Relaxed structures from a DFT study of an ordered monolayer of the phosphonic acid C18H39O3P (R-PO(OH)2 → RPO3H* + ½ H2, R = octadecyl) on bare Cu(100)

They can include metastable forms, forms that only their symmetry keeps from distorting, and reference structures, such as a clean host or a free molecule. Many lattices were held, and may come from another functional. Learned potentials proposed many of the starting structures, and made any amorphous part.

A slab (36 C, 24 Cu, 76 H, 6 O and 2 P atoms), relaxed in rev-vdW-DF2 with the first 12 atoms held:
144
Lattice="5.035 0 0 0 7.5525 0 0 0 48" pbc="T T F"
Cu 1.259 1.259 1
Cu 3.776 1.259 1
Cu 1.259 3.776 1
Cu 3.776 3.776 1
Cu 1.259 6.294 1
Cu 3.776 6.294 1
Cu 0 0 2.78
Cu 2.518 0 2.78
Cu 0 2.518 2.78
Cu 2.518 2.518 2.78
Cu 0 5.035 2.78
Cu 2.518 5.035 2.78
Cu 1.263 1.276 4.631
Cu 3.797 1.278 4.618
Cu 1.243 3.776 4.64
Cu 3.739 3.776 4.64
Cu 1.263 6.276 4.632
Cu 3.797 6.274 4.618
Cu 2.594 0 6.349
Cu 4.997 2.504 6.448
Cu 4.998 5.047 6.449
Cu 0.111 7.551 6.425
Cu 2.452 2.455 6.468
Cu 2.453 5.097 6.467
O 4.837 3.775 8.078
O 4.63 0.004 8.295
O 2.681 2.495 8.495
O 2.684 5.06 8.495
P 3.485 3.777 8.863
H 1.668 1.756 9.309
H 1.667 5.795 9.307
P 0.203 0 9.683
O 1.048 1.283 10
O 1.043 6.264 9.996
C 3.873 3.776 10.631
H 3.319 0.877 10.699
H 3.315 6.677 10.694
H 4.517 2.894 10.794
H 4.518 4.657 10.795
C 3.948 7.551 10.914
H 2.031 2.896 11.379
H 2.034 4.659 11.385
C 2.666 3.775 11.579
C 4.37 7.547 12.385
H 4.996 0.879 12.607
H 4.996 6.661 12.602
H 2.502 0.871 13.014
H 2.504 6.663 13.012
C 3.064 3.769 13.059
H 3.694 2.886 13.278
H 3.693 4.652 13.285
C 3.123 7.544 13.27
H 1.207 2.883 13.718
H 1.204 4.646 13.722
C 1.832 3.765 13.966
C 3.401 7.543 14.769
H 4.011 0.876 15.039
H 4.016 6.66 15.037
H 1.5 0.866 15.301
H 1.506 6.655 15.296
C 2.126 3.761 15.466
C 2.11 7.537 15.583
H 2.741 2.878 15.724
H 2.741 4.644 15.729
H 0.233 2.878 16.024
H 0.233 4.641 16.031
C 0.846 3.759 16.303
C 2.318 7.533 17.094
H 2.919 0.864 17.389
H 2.923 6.65 17.384
H 0.403 0.859 17.572
H 0.405 6.647 17.564
C 1.07 3.752 17.815
C 1.002 7.528 17.868
H 1.676 2.87 18.097
H 1.671 4.635 18.106
H 4.195 2.862 18.302
H 4.189 4.626 18.312
C 4.795 3.744 18.603
C 1.176 7.521 19.384
H 1.771 0.851 19.692
H 1.776 6.638 19.683
H 4.288 0.845 19.838
H 4.29 6.633 19.824
C 4.975 3.736 20.121
C 4.884 7.513 20.138
H 0.542 2.855 20.416
H 0.532 4.62 20.427
H 3.056 2.843 20.57
H 3.049 4.607 20.584
C 3.65 3.725 20.882
C 0.008 7.501 21.656
H 0.601 0.831 21.972
H 0.606 6.618 21.957
H 3.115 0.822 22.103
H 3.121 6.609 22.087
C 3.812 3.713 22.401
C 3.711 7.491 22.403
H 4.41 2.83 22.7
H 4.404 4.594 22.715
H 1.888 2.822 22.841
H 1.885 4.587 22.856
C 2.483 3.703 23.155
C 3.869 7.478 23.922
H 4.461 0.808 24.237
H 4.468 6.596 24.222
H 1.941 0.797 24.371
H 1.948 6.584 24.357
C 2.646 3.69 24.674
C 2.539 7.467 24.671
H 3.244 2.806 24.971
H 3.24 4.571 24.986
H 0.725 2.798 25.129
H 0.72 4.563 25.141
C 1.322 3.68 25.436
C 2.697 7.456 26.19
H 3.291 0.785 26.503
H 3.294 6.572 26.492
H 0.769 0.777 26.627
H 0.776 6.565 26.623
C 1.365 7.449 26.936
C 1.502 3.671 26.954
H 2.102 2.786 27.244
H 2.103 4.551 27.254
H 4.621 2.786 27.441
H 4.622 4.551 27.447
C 0.19 3.668 27.735
C 1.508 7.447 28.457
H 2.098 0.778 28.773
H 2.1 6.565 28.772
H 4.614 0.772 28.859
H 4.617 6.563 28.862
C 0.165 7.445 29.184
C 0.395 3.663 29.25
H 0.998 2.78 29.529
H 1.002 4.542 29.535
H 3.513 2.777 29.801
H 3.517 4.553 29.807
C 4.125 3.663 30.041
C 0.295 7.448 30.706
H 0.845 0.785 31.056
H 4.31 3.659 31.127
H 0.842 6.558 31.06
H 4.343 7.45 31.197

A slab (36 C, 24 Cu, 76 H, 6 O and 2 P atoms), relaxed in rev-vdW-DF2 with the first 12 atoms held:
144
Lattice="5.035 0 0 0 7.5525 0 0 0 48" pbc="T T F"
Cu 1.259 1.259 1
Cu 3.776 1.259 1
Cu 1.259 3.776 1
Cu 3.776 3.776 1
Cu 1.259 6.294 1
Cu 3.776 6.294 1
Cu 0 0 2.78
Cu 2.518 0 2.78
Cu 0 2.518 2.78
Cu 2.518 2.518 2.78
Cu 0 5.035 2.78
Cu 2.518 5.035 2.78
Cu 1.26 1.257 4.621
Cu 3.806 1.256 4.642
Cu 1.24 3.77 4.644
Cu 3.766 3.751 4.62
Cu 1.255 6.301 4.631
Cu 3.783 6.318 4.618
Cu 2.561 0.016 6.426
Cu 2.51 2.553 6.431
Cu 2.466 5.046 6.37
Cu 5.025 5 6.425
Cu 5.013 2.524 6.472
Cu 0.035 7.49 6.474
O 2.434 1.313 8.088
O 3.637 5.362 8.05
O 0.159 2.413 8.524
O 0.426 7.411 8.534
P 1.089 1.227 8.877
H 1.097 6.14 9.019
H 4.008 3.032 9.273
P 3.034 5.02 9.406
O 1.479 5.245 9.421
O 3.242 3.518 9.787
H 3.659 7.054 10.478
C 1.444 1.228 10.669
H 2.51 1.479 10.776
C 3.712 5.99 10.765
H 4.778 5.725 10.852
H 1.303 0.191 11.018
H 0.701 3.21 11.141
H 4.575 1.917 11.463
C 0.611 2.182 11.533
H 1.88 5.883 11.918
C 2.96 5.701 12.068
H 3.051 4.627 12.315
H 3.459 0.054 12.989
C 1.046 2.139 13.001
H 2.085 2.515 13.082
H 1.073 1.087 13.345
C 3.427 6.533 13.263
H 4.458 6.25 13.545
H 0.061 3.983 13.581
H 4.141 2.518 13.861
C 0.131 2.934 13.933
H 1.458 6.615 14.104
C 2.474 6.323 14.435
H 2.409 5.24 14.654
C 0.567 2.916 15.401
H 2.986 0.587 15.518
H 1.502 3.495 15.521
H 0.813 1.879 15.696
C 2.785 7.07 15.73
H 4.216 4.466 16.007
H 3.702 6.667 16.196
H 0.722 7.413 16.222
H 3.629 2.818 16.259
C 4.529 3.458 16.345
C 1.606 6.941 16.693
H 1.347 5.869 16.79
C 4.941 3.532 17.818
H 0.709 4.28 17.949
H 2.157 1.023 18.012
H 0.344 2.566 18.131
C 1.794 7.53 18.088
H 3.265 4.791 18.349
H 4.77 0.566 18.376
H 2.998 3.071 18.632
H 2.582 6.975 18.629
C 3.758 3.871 18.725
H 0.084 6.463 18.858
C 0.491 7.491 18.886
C 4.1 4.06 20.203
C 0.623 0.384 20.341
H 4.786 4.919 20.326
H 1.111 1.379 20.383
H 3.658 1.178 20.575
H 4.655 3.179 20.577
H 2.264 5.119 20.629
H 2.189 3.387 20.949
H 1.306 7.249 20.876
H 3.805 7.021 20.977
C 4.319 0.443 21.074
C 2.846 4.274 21.05
C 3.104 4.536 22.533
C 4.455 0.797 22.554
H 5.012 1.75 22.656
H 3.726 5.444 22.65
H 2.5 1.691 22.806
H 1.203 5.51 22.876
H 3.7 3.709 22.96
H 0.048 0.034 23.055
H 1.197 3.779 23.214
H 2.553 7.518 23.166
C 3.119 0.909 23.286
C 1.808 4.697 23.327
C 3.274 1.221 24.774
C 2.015 4.986 24.813
H 3.853 2.158 24.895
H 2.609 5.912 24.931
H 1.337 2.144 25.053
H 0.09 5.925 25.122
H 3.888 0.431 25.251
H 2.624 4.18 25.265
H 1.364 0.413 25.391
C 1.947 1.346 25.518
H 0.108 4.194 25.46
C 0.701 5.122 25.581
C 2.119 1.638 27.008
H 2.71 2.567 27.134
C 0.886 5.415 27.069
H 1.469 6.347 27.19
H 0.19 2.572 27.306
H 3.983 6.331 27.363
H 2.728 0.837 27.471
H 1.502 4.617 27.527
H 0.21 0.841 27.642
H 4.019 4.603 27.711
C 0.799 1.77 27.765
C 4.601 5.539 27.829
C 0.983 2.064 29.254
C 4.775 5.844 29.317
H 1.559 3.001 29.369
H 0.317 6.779 29.429
H 4.05 2.951 29.568
H 2.811 6.747 29.611
H 1.607 1.274 29.71
H 0.356 5.055 29.784
H 4.138 1.226 29.974
C 4.696 2.175 30.01
H 2.878 5.022 30.019
C 3.447 5.966 30.061
H 4.852 2.432 31.07
H 3.594 6.222 31.121

A slab (36 C, 24 Cu, 76 H, 6 O and 2 P atoms), relaxed in rev-vdW-DF2 with the first 12 atoms held:
144
Lattice="-5.035 5.035 0 -2.5175 -5.035 0 0 0 48" pbc="T T F"
Cu -3.776 -1.259 1
Cu -1.259 -1.259 1
Cu -6.294 1.259 1
Cu -3.776 1.259 1
Cu -1.259 1.259 1
Cu -3.776 3.776 1
Cu -2.518 -2.517 2.78
Cu -5.035 0 2.78
Cu -2.518 0 2.78
Cu 0 0 2.78
Cu -5.035 2.518 2.78
Cu -2.518 2.518 2.78
Cu -3.794 -1.245 4.64
Cu -1.256 -1.24 4.625
Cu -6.294 1.242 4.597
Cu -1.279 1.241 4.631
Cu -3.752 1.252 4.643
Cu -6.285 -1.251 4.657
Cu -2.497 -2.549 6.339
Cu -5.034 2.582 6.364
Cu -4.994 -2.5 6.472
Cu -2.576 -0.096 6.506
Cu -5.071 0.014 6.464
Cu -0.02 0.005 6.482
O -5.04 1.464 7.998
O -2.643 -4.453 8.384
O -4.539 -2.71 8.422
O -2.513 -0.192 8.605
P -1.501 0.95 8.964
H -1.901 -1.427 9.133
H -3.212 2.79 9.213
P -5.251 1.995 9.421
O -1.526 -2.253 9.677
O -4.067 2.971 9.78
H -6.108 -0.005 10.287
H -4.343 0.035 10.293
C -5.244 0.62 10.559
C -1.47 1.197 10.771
H -3.153 -3.14 10.949
H -2.396 1.757 10.994
H -2.204 -0.718 11.479
H -0.45 -0.581 11.502
C -1.379 -0.018 11.696
C -5.26 0.978 12.048
H -6.179 1.542 12.29
H -4.414 1.649 12.294
H -6.008 -0.967 12.63
H -4.25 -0.828 12.687
C -5.186 -0.282 12.917
C -1.443 0.374 13.175
H -3.132 -3.967 13.419
H -2.377 0.938 13.369
H -2.192 -1.549 13.813
H -5.472 3.64 13.907
C -1.381 -0.847 14.094
C -5.26 0.003 14.417
H -6.201 0.54 14.643
H -4.442 0.695 14.703
H -3.464 3.072 14.963
H -4.227 -1.788 15.064
C -5.179 -1.263 15.273
C -1.494 -0.528 15.585
H -2.444 0.006 15.78
H -0.688 0.175 15.876
H -2.218 -2.486 16.15
H -5.501 2.728 16.265
C -1.42 -1.781 16.46
C -5.297 -0.997 16.774
H -6.251 -0.475 16.982
H -4.497 -0.297 17.088
H -3.494 2.062 17.295
H -4.26 -2.786 17.419
C -5.219 -2.269 17.62
C -1.55 -1.507 17.959
H -2.506 -0.986 18.159
H -0.753 -0.804 18.276
H -2.265 -3.482 18.478
H -5.549 1.74 18.605
C -1.473 -2.778 18.806
C -5.355 -2.018 19.122
H -3.796 3.533 19.325
H -4.561 -1.317 19.451
H -3.552 1.037 19.627
H -1.801 1.224 19.757
C -2.761 1.739 19.959
C -1.611 -2.53 20.308
H -2.57 -2.015 20.511
H -5.854 3.206 20.639
H -2.327 -4.511 20.805
H -5.611 0.71 20.935
C -6.57 1.224 21.14
C -2.901 1.982 21.462
H -3.86 2.496 21.664
H -4.627 -2.353 21.796
H -3.617 0.001 21.96
H -1.867 0.187 22.09
C -2.825 0.701 22.294
C -6.71 1.46 22.644
H -2.635 -3.063 22.85
H -5.918 2.159 22.98
H -4.907 4.51 23.133
H -5.673 -0.339 23.26
C -6.632 0.174 23.468
C -2.965 0.941 23.797
H -3.924 1.455 24.001
H -2.172 1.64 24.131
H -3.683 -1.04 24.296
H -1.931 -0.857 24.42
C -2.889 -0.341 24.627
C -6.768 0.407 24.973
H -2.691 -4.113 25.181
H -5.975 1.106 25.307
H -4.974 3.465 25.479
H -5.738 -1.396 25.588
C -4.173 4.16 25.802
C -3.02 -0.102 26.131
H -3.977 0.414 26.341
H -2.225 0.596 26.461
H -3.744 -2.078 26.639
H -1.99 -1.905 26.74
C -2.941 -1.384 26.961
C -6.81 -0.628 27.306
H -0.208 -0.101 27.516
H -6.007 0.066 27.624
H -5.033 2.445 27.844
H -3.277 2.6 27.932
C -4.221 3.135 28.15
C -3.051 -1.146 28.467
H -4 -0.624 28.691
H -2.246 -0.455 28.787
H -3.788 -3.111 28.985
H -2.032 -2.962 29.042
C -2.969 -2.432 29.291
C -4.32 3.397 29.654
H -5.252 3.954 29.864
H -6.013 -0.966 29.958
H -5.119 1.451 30.237
H -3.347 1.559 30.319
C -4.28 2.12 30.493
C -3.039 -2.189 30.798
H -3.982 -1.692 31.079
H -2.212 -1.542 31.134
H -2.975 -3.132 31.365
H -4.345 2.337 31.571

A slab (36 C, 24 Cu, 76 H, 6 O and 2 P atoms), relaxed in rev-vdW-DF2 with the first 12 atoms held:
144
Lattice="2.5175 7.5525 0 -5.035 0 0 0 0 48" pbc="T T F"
Cu -3.776 1.259 1
Cu -1.259 1.259 1
Cu -1.259 3.776 1
Cu 1.259 3.776 1
Cu -1.259 6.294 1
Cu 1.259 6.294 1
Cu -2.518 0 2.78
Cu 0 0 2.78
Cu -2.518 2.518 2.78
Cu 0 2.518 2.78
Cu -2.517 5.035 2.78
Cu 0 5.035 2.78
Cu -1.261 1.269 4.623
Cu -1.27 3.769 4.627
Cu 1.258 3.779 4.648
Cu -1.252 6.316 4.636
Cu 1.269 6.276 4.633
Cu -3.772 1.246 4.661
Cu -2.518 0.007 6.444
Cu -0.014 2.496 6.409
Cu -2.531 5.044 6.443
Cu 0.016 5.037 6.419
Cu -2.556 2.506 6.473
Cu -2.462 7.551 6.475
O 1.282 7.541 8.006
O -1.217 4.98 8.134
O -2.518 2.807 8.538
O -0.041 2.765 8.565
H 0.919 3.047 8.766
P -1.324 3.664 8.957
H -1.07 6.36 9.108
P 0.986 6.887 9.401
O 1.408 5.452 9.523
O -0.595 7.069 9.637
H 0.158 0.737 10.243
C -0.817 0.426 10.645
H -1.471 1.31 10.662
C -1.252 3.915 10.753
H -1 4.974 10.921
H -0.386 3.324 11.098
H -2.914 2.558 11.186
H -3.295 4.278 11.308
C -2.519 3.531 11.533
H -2.596 6.464 12.016
C 1.858 7.403 12.055
H 0.014 6.304 12.411
H -2.643 0.495 12.631
H -0.039 0.563 12.632
C 0.547 7.187 12.813
C -2.261 3.47 13.037
H -1.534 2.667 13.268
H -1.786 4.415 13.367
H -4.036 2.318 13.491
H 0.777 4.067 13.604
C -3.546 3.251 13.835
C 0.759 7.031 14.319
H 1.419 6.165 14.52
H -1.209 0.366 14.692
H -1.072 5.971 14.786
H -3.729 0.176 14.865
C -0.538 6.885 15.111
C -3.327 3.181 15.344
H -2.644 2.344 15.583
H -2.806 4.1 15.679
H -0.106 2.099 15.817
H -0.276 3.856 15.877
C 0.41 3.026 16.136
C -0.324 6.839 16.624
H -2.305 0.203 16.942
H 0.347 5.996 16.879
H -2.153 5.793 17.116
H -2.298 7.552 17.151
C -1.622 6.717 17.42
C 0.621 2.996 17.648
H -3.74 2.158 17.912
H 1.151 3.917 17.961
H -1.207 1.946 18.139
H -1.356 3.705 18.168
C -0.679 2.873 18.441
C -1.408 6.704 18.932
H -3.39 0.075 19.233
H -0.735 5.867 19.203
H 1.797 5.666 19.438
H 1.655 7.425 19.456
C -2.705 6.592 19.732
C -0.468 2.866 19.954
H 0.204 2.03 20.23
H 0.066 3.79 20.252
H -2.301 1.832 20.46
H -2.44 3.593 20.471
C -1.767 2.759 20.751
C -2.488 6.593 21.244
H -1.816 5.758 21.521
H -1.952 7.518 21.537
H 0.717 5.559 21.759
H 0.576 7.319 21.767
C 1.251 6.487 22.046
C -1.552 2.765 22.264
H -0.879 1.931 22.544
H -1.016 3.691 22.553
H -3.383 1.736 22.781
H -3.521 3.497 22.787
C -2.848 2.663 23.067
C 1.47 6.496 23.559
H -2.89 5.665 23.839
H 2.004 7.425 23.845
H -0.358 5.462 24.076
H -0.501 7.222 24.083
C 0.175 6.391 24.363
C -2.624 2.673 24.579
H -1.945 1.844 24.855
H -2.091 3.603 24.862
H -4.445 1.633 25.113
H 0.441 3.394 25.119
C -3.913 2.565 25.393
C 0.394 6.401 25.875
H 1.078 5.576 26.154
H 0.916 7.335 26.164
H -1.42 5.342 26.39
H -1.588 7.1 26.393
C -0.901 6.279 26.676
C -3.673 2.577 26.902
H -2.977 1.758 27.168
H -3.152 3.514 27.181
H -0.432 1.503 27.458
H -0.615 3.261 27.468
C 0.086 2.445 27.732
C -0.689 6.294 28.19
H 0.003 5.479 28.474
H -0.181 7.236 28.478
H -2.486 5.211 28.701
H -2.682 6.964 28.687
C -1.987 6.158 28.985
C 0.342 2.458 29.239
H -3.966 1.665 29.489
H 0.83 3.413 29.515
H -1.405 1.303 29.844
H -1.664 3.062 29.849
C -0.927 2.272 30.068
C -1.774 6.192 30.497
H -1.103 5.38 30.822
H -1.316 7.145 30.811
H -2.724 6.082 31.044
H -0.716 2.297 31.148

A slab (36 C, 28 Cu, 76 H, 6 O and 2 P atoms), relaxed in rev-vdW-DF2 with the first 14 atoms held:
148
Lattice="-7.5525 2.5175 0 -2.5175 -5.035 0 0 0 48" pbc="T T F"
Cu -3.776 -3.776 1
Cu -8.811 -1.259 1
Cu -6.294 -1.259 1
Cu -3.776 -1.259 1
Cu -1.259 -1.259 1
Cu -6.294 1.259 1
Cu -3.776 1.259 1
Cu -7.553 -2.517 2.78
Cu -5.035 -2.518 2.78
Cu -2.518 -2.518 2.78
Cu -7.553 0 2.78
Cu -5.035 0 2.78
Cu -2.518 0 2.78
Cu 0 0 2.78
Cu -8.828 -1.268 4.644
Cu -6.3 -1.264 4.615
Cu -3.771 -1.252 4.624
Cu -1.248 -1.241 4.626
Cu -3.774 -3.779 4.658
Cu -3.782 1.238 4.658
Cu -6.276 1.273 4.657
Cu -7.556 0.005 6.348
Cu -5.031 -2.532 6.383
Cu -2.498 -2.523 6.447
Cu -7.516 -2.505 6.475
Cu -5.072 -0.015 6.483
Cu -2.519 0.035 6.472
Cu -0.009 0.002 6.505
O -2.522 -1.292 8.116
O -7.501 -2.632 8.435
O -5.033 -0.819 8.391
O -2.484 -4.642 8.514
H -3.371 -3.543 9.141
P -3.742 -1.33 9.07
H -6.019 0.178 9.229
P -8.787 -2.667 9.255
O -3.948 -2.81 9.588
O -6.56 0.874 9.736
H -3.271 0.713 10.122
H -8.44 -0.638 10.35
C -3.449 -0.304 10.517
C -8.575 -1.667 10.733
H -1.38 -0.885 10.83
H -6.483 -2.187 10.955
H -4.401 -0.267 11.079
H -9.514 -1.679 11.313
C -2.298 -0.744 11.429
C -7.373 -2.059 11.598
H -2.535 -1.728 11.876
H -4.281 -3.79 12.065
H -7.559 -3.041 12.074
H -6.862 -0.046 12.159
C -2.044 0.284 12.536
C -7.085 -1.004 12.665
H -5.026 -1.596 13.001
H -7.595 2.098 12.999
H -2.99 0.478 13.08
H -7.998 -0.826 13.267
C -0.966 -0.133 13.538
C -5.933 -1.373 13.597
H -2.852 -3.154 14.004
H -6.175 -2.312 14.133
H -1.291 -1.047 14.074
H -5.345 0.653 14.071
C -3.16 -4.069 14.551
C -5.619 -0.275 14.612
H -8.701 -2.217 15.003
H -3.584 -0.897 15.023
H -4.081 -3.791 15.099
H -6.537 -0.028 15.181
C -9.619 -1.93 15.551
C -4.502 -0.64 15.588
H -6.419 -3.647 16.04
H -1.439 -2.422 15.982
H -4.783 -1.561 16.137
H -7.412 2.199 16.109
C -1.738 -3.331 16.542
C -4.19 0.469 16.59
H -7.267 -1.45 16.98
H -2.164 -0.159 17.024
H -2.655 -3.051 17.097
H -5.111 0.731 17.146
C -8.187 -1.178 17.535
C -3.085 0.105 17.579
H -5.005 -2.9 18.029
H -7.58 0.852 17.977
H -8.481 -2.091 18.09
H -3.375 -0.812 18.13
C -7.868 -0.063 18.532
C -5.293 -3.818 18.58
H -3.264 -4.44 19.015
H -5.836 -0.682 18.959
H -6.214 -3.557 19.135
H -1.233 -2.315 19.092
C -6.756 -0.423 19.519
C -4.187 -4.18 19.57
H -3.598 -2.148 20.022
H -6.164 1.61 19.968
H -7.04 -1.342 20.07
H -1.957 -0.064 20.119
C -6.446 0.69 20.519
C -3.882 -3.068 20.571
H -1.851 -3.677 21.011
H -4.412 0.083 20.953
H -4.806 -2.81 21.126
H -7.367 0.948 21.078
C -5.336 0.336 21.509
C -2.777 -3.424 21.564
H -7.275 -2.663 21.961
H -2.202 -1.388 22.016
H -3.059 -4.344 22.112
H -5.616 -0.584 22.059
C -5.038 1.452 22.511
C -2.483 -2.308 22.566
H -8.002 -0.388 23.016
H -3.003 0.856 22.962
H -3.41 -2.056 23.116
H -5.964 1.705 23.063
C -3.933 1.106 23.51
C -1.379 -2.655 23.564
H -5.875 -1.892 23.954
H -0.808 -0.617 24.008
H -9.212 -1.057 24.115
H -4.212 0.186 24.06
C -6.168 -2.806 24.508
C -1.094 -1.533 24.563
H -4.146 -3.406 25.005
H -7.105 -2.545 25.038
H -6.62 0.389 25.039
H -2.028 -1.276 25.1
C -5.083 -3.141 25.532
C -7.553 0.65 25.576
H -4.524 -1.096 25.94
H -9.52 -2.338 25.984
H -5.376 -4.048 26.097
H -7.838 -0.26 26.141
C -4.812 -1.999 26.512
C -7.273 1.789 26.556
H -2.77 -2.563 27.047
H -5.751 -1.738 27.033
H -0.653 -0.476 27.094
H -5.221 1.232 27.052
C -3.727 -2.319 27.54
C -6.169 1.471 27.563
H -4.01 -3.187 28.158
H -8.499 -2.715 28.24
H -3.549 -1.469 28.217
H -6.436 0.6 28.185

A slab (36 C, 28 Cu, 76 H, 6 O and 2 P atoms), relaxed in rev-vdW-DF2 with the first 14 atoms held:
148
Lattice="-7.5525 2.5175 0 -2.5175 -5.035 0 0 0 48" pbc="T T F"
Cu -3.776 -3.776 1
Cu -8.811 -1.259 1
Cu -6.294 -1.259 1
Cu -3.776 -1.259 1
Cu -1.259 -1.259 1
Cu -6.294 1.259 1
Cu -3.776 1.259 1
Cu -7.553 -2.517 2.78
Cu -5.035 -2.518 2.78
Cu -2.518 -2.518 2.78
Cu -7.553 0 2.78
Cu -5.035 0 2.78
Cu -2.518 0 2.78
Cu 0 0 2.78
Cu -3.792 -3.778 4.635
Cu -8.819 -1.247 4.61
Cu -6.265 -1.248 4.64
Cu -3.776 1.246 4.65
Cu -3.774 -1.263 4.671
Cu -1.257 -1.266 4.657
Cu -6.304 1.259 4.654
Cu -7.566 -2.498 6.368
Cu -5.039 -2.523 6.447
Cu -0.006 -0.013 6.45
Cu -2.528 -2.513 6.456
Cu -7.535 0.027 6.451
Cu -5.037 0.035 6.514
Cu -2.491 -0.047 6.464
O -2.52 -3.615 8.172
O -7.523 -1.259 8.241
O -2.462 -0.225 8.481
O -4.933 0.523 8.578
O -5.52 -2.795 8.71
H -6.283 -2.111 8.673
P -8.849 -1.339 9.059
P -3.479 0.73 9.069
H -5.923 1.518 9.239
O -8.938 -2.765 9.746
H -1.02 -1.697 9.957
C -8.736 -0.169 10.421
H -6.666 -0.68 10.844
H -2.163 -2.653 10.928
C -3.474 0.659 10.874
H -4.504 -2.834 11.099
H -3.845 -4.476 11.153
H -3.663 -0.394 11.155
H -4.34 1.252 11.225
C -7.611 -0.534 11.403
C -4.692 -3.851 11.491
H -7.847 -1.506 11.878
H -7.045 1.458 12.013
C -7.386 0.521 12.49
C -4.731 -3.805 13.017
H -5.441 -0.269 13.038
H -8.346 0.752 12.989
H -3.331 -2.172 13.194
H -2.583 -3.776 13.279
H -5.613 -3.218 13.345
H -2.355 0.207 13.42
C -6.368 0.071 13.542
C -3.464 -3.191 13.61
H -8.089 -3.011 14.02
H -6.763 -0.815 14.078
C -6.018 1.161 14.555
H -6.948 1.543 15.021
C -3.47 -3.108 15.135
H -4.145 0.274 15.191
H -2.062 -1.472 15.277
H -8.871 -0.559 15.353
H -4.345 -2.517 15.469
H -3.603 -4.123 15.558
C -2.192 -2.489 15.699
C -5.061 0.695 15.653
H -6.702 -2.406 16.068
H -5.529 -0.138 16.215
C -7.189 -3.229 16.629
H -8.107 -2.793 17.072
C -2.169 -2.405 17.223
H -0.733 -0.791 17.339
H -2.828 0.894 17.312
H -7.568 0.11 17.422
H -2.308 -3.419 17.648
H -3.032 -1.805 17.573
C -6.259 -3.693 17.751
C -8.428 0.715 17.77
H -5.369 -1.759 18.133
H -4.235 0.531 18.323
C -5.862 -2.568 18.709
H -6.777 -2.118 19.143
C -8.396 0.81 19.294
H -4.024 -3.477 19.408
H -9.464 -2.622 19.397
H -6.242 0.791 19.494
H -1.7 -1.099 19.642
H -8.542 -0.201 19.726
C -4.936 -3.019 19.839
C -7.098 1.405 19.836
H -4.043 -1.081 20.193
H -5.433 -3.818 20.422
C -4.538 -1.881 20.779
H -5.452 -1.424 21.208
C -7.07 1.512 21.359
H -2.695 -2.77 21.492
H -8.132 -1.924 21.457
H -4.916 1.487 21.571
H -0.374 -0.391 21.699
H -7.221 0.506 21.798
C -8.29 -2.928 21.902
C -3.612 -2.316 21.916
H -2.727 -0.374 22.266
H -4.106 -3.116 22.502
C -3.226 -1.171 22.852
H -4.145 -0.713 23.269
C -8.271 -2.81 23.425
H -6.811 -1.216 23.528
H -1.39 -2.056 23.588
H -6.12 -2.841 23.657
H -9.129 -2.19 23.754
H -5.913 1.222 23.869
C -6.977 -2.216 23.977
C -2.311 -1.598 24.001
H -1.431 0.347 24.34
H -2.811 -2.393 24.588
C -1.933 -0.445 24.93
H -2.855 0.015 25.337
C -6.976 -2.091 25.5
H -5.512 -0.501 25.614
H -7.653 1.196 25.684
H -4.827 -2.126 25.757
H -7.834 -1.467 25.815
H -7.145 -3.091 25.946
C -5.686 -1.499 26.065
C -1.023 -0.859 26.088
H -2.644 -3.956 26.408
H -1.523 -1.648 26.684
C -3.162 -4.731 27.006
H -4.085 -4.255 27.388
C -5.698 -1.365 27.589
H -4.207 0.222 27.72
H -6.373 1.942 27.819
H -3.538 -1.417 27.89
H -6.555 -0.734 27.891
H -5.878 -2.36 28.04
C -4.401 -0.778 28.144
C -7.311 2.4 28.177
H -9.559 -1.777 28.814
H -7.823 1.658 28.812
H -4.433 -0.676 29.24
